Relaxed crystal structures

In3AlP4 (P-43m), relaxed in r2SCAN+rVV10:
{"group": "P-43m", "cell": {"a": 5.776}, "sites": [["In", "3c", 0, 0.5, 0.5], ["Al", "1a", 0, 0, 0], ["P", "4e", 0.2386, 0.2386, 0.2386]]}

Al5As3S3 (Pmm2), relaxed in r2SCAN+rVV10:
{"group": "Pmm2", "cell": {"a": 3.866, "b": 11.576, "c": 5.549}, "sites": [["Al", "1a", 0, 0, 0], ["Al", "2g", 0, 0.3473, 0.0311], ["Al", "2h", 0.5, 0.1764, 0.5044], ["As", "1c", 0.5, 0, 0.2631], ["As", "2g", 0, 0.1784, 0.7651], ["S", "1b", 0, 0.5, 0.8005], ["S", "2h", 0.5, 0.3392, 0.2709]]}

Al5As3S3 (Cm), relaxed in r2SCAN+rVV10:
{"group": "Cm", "cell": {"a": 6.778, "b": 11.727, "c": 6.631, "beta": 109.91}, "sites": [["Al", "4b", 0, 0.3342, 0], ["Al", "2a", 0.4683, 0, 0.4984], ["Al", "4b", 0.5071, 0.3412, 0.5047], ["As", "2a", 0.0985, 0, 0.3319], ["As", "4b", 0.1247, 0.3346, 0.3876], ["S", "2a", 0.5967, 0, 0.8721], ["S", "4b", 0.6392, 0.3199, 0.8776]]}

In2AlN3 (Cmc21), relaxed in r2SCAN+rVV10:
{"group": "Cmc2_1", "cell": {"a": 10.185, "b": 5.861, "c": 5.429}, "sites": [["In", "8b", 0.1619, 0.1737, 0], ["Al", "4a", 0, 0.3409, 0.4975], ["N", "4a", 0, 0.3681, 0.1487], ["N", "8b", 0.1512, 0.1816, 0.6008]]}

AlAsO3 (R-3), relaxed in r2SCAN+rVV10:
{"group": "R-3", "cell": {"a": 4.748, "c": 18.953}, "sites": [["Al", "6c", 0, 0, 0.1668], ["As", "6c", 0, 0, 0.4013], ["O", "18f", 0.0004, 0.3375, 0.5548]]}

AlAsO3 (Pnma), relaxed in r2SCAN+rVV10:
{"group": "Pnma", "cell": {"a": 5.531, "b": 7.251, "c": 4.876}, "sites": [["Al", "4b", 0, 0, 0.5], ["As", "4c", -0.002, 0.25, 0.9833], ["O", "4c", 0.0367, 0.25, 0.3608], ["O", "8d", 0.1922, 0.0598, 0.8455]]}

In5As3Se3 (Pmm2), relaxed in r2SCAN+rVV10:
{"group": "Pmm2", "cell": {"a": 4.221, "b": 12.622, "c": 5.993}, "sites": [["In", "1a", 0, 0, 0], ["In", "2g", 0, 0.3454, 0.0093], ["In", "2h", 0.5, 0.1721, 0.5038], ["As", "1c", 0.5, 0, 0.2573], ["As", "2g", 0, 0.1735, 0.7608], ["Se", "1b", 0, 0.5, 0.7416], ["Se", "2h", 0.5, 0.351, 0.2812]]}

In5As3Se3 (Cm), relaxed in r2SCAN+rVV10:
{"group": "Cm", "cell": {"a": 7.338, "b": 12.698, "c": 7.225, "beta": 109.61}, "sites": [["In", "4b", 0, 0.3334, 0], ["In", "2a", 0.4595, 0, 0.4794], ["In", "4b", 0.5036, 0.3443, 0.4851], ["As", "2a", 0.0912, 0, 0.3008], ["As", "4b", 0.1239, 0.3341, 0.3827], ["Se", "2a", 0.6339, 0, 0.8685], ["Se", "4b", 0.6186, 0.3413, 0.877]]}
